Relaxed structures: Si/Ge on Si0.96Ge0.04(110)

Each layer is strained to the substrate's lattice, and an alloy is one quasirandom cell.

Bulk Ge, strained in its (110) plane (Ge4), relaxed in r2SCAN+rVV10:
{"group": "Imma", "cell": {"a": 3.847, "b": 4.078, "c": 5.44}, "sites": [["Ge", "4e", 0, 0.25, 0.8794]]}

A superlattice of the two layers (Ge16Si16), relaxed in r2SCAN:
32
Lattice="3.8467 0 0 0 5.44 0 0 0 31.661" pbc="T T T"
Si 1.923 4.095 0.985
Si 0 5.425 0.984
Si 0 1.365 2.884
Si 1.923 2.715 2.884
Si 1.923 4.082 4.798
Si 0 5.438 4.798
Si 0 1.361 6.716
Si 1.923 2.719 6.716
Si 1.923 4.081 8.634
Si 0 5.439 8.634
Si 0 1.362 10.551
Si 1.923 2.718 10.551
Si 1.923 4.085 12.465
Si 0 5.435 12.465
Si 0 1.375 14.364
Si 1.923 2.705 14.364
Ge 0 0.037 16.339
Ge 1.923 4.043 16.339
Ge 0 1.332 18.394
Ge 1.923 2.748 18.394
Ge 0 0.026 20.439
Ge 1.923 4.054 20.439
Ge 0 1.335 22.482
Ge 1.923 2.745 22.482
Ge 0 0.025 24.525
Ge 1.923 4.055 24.525
Ge 0 1.334 26.568
Ge 1.923 2.746 26.568
Ge 0 0.028 28.613
Ge 1.923 4.052 28.613
Ge 0 1.323 30.669
Ge 1.923 2.757 30.669
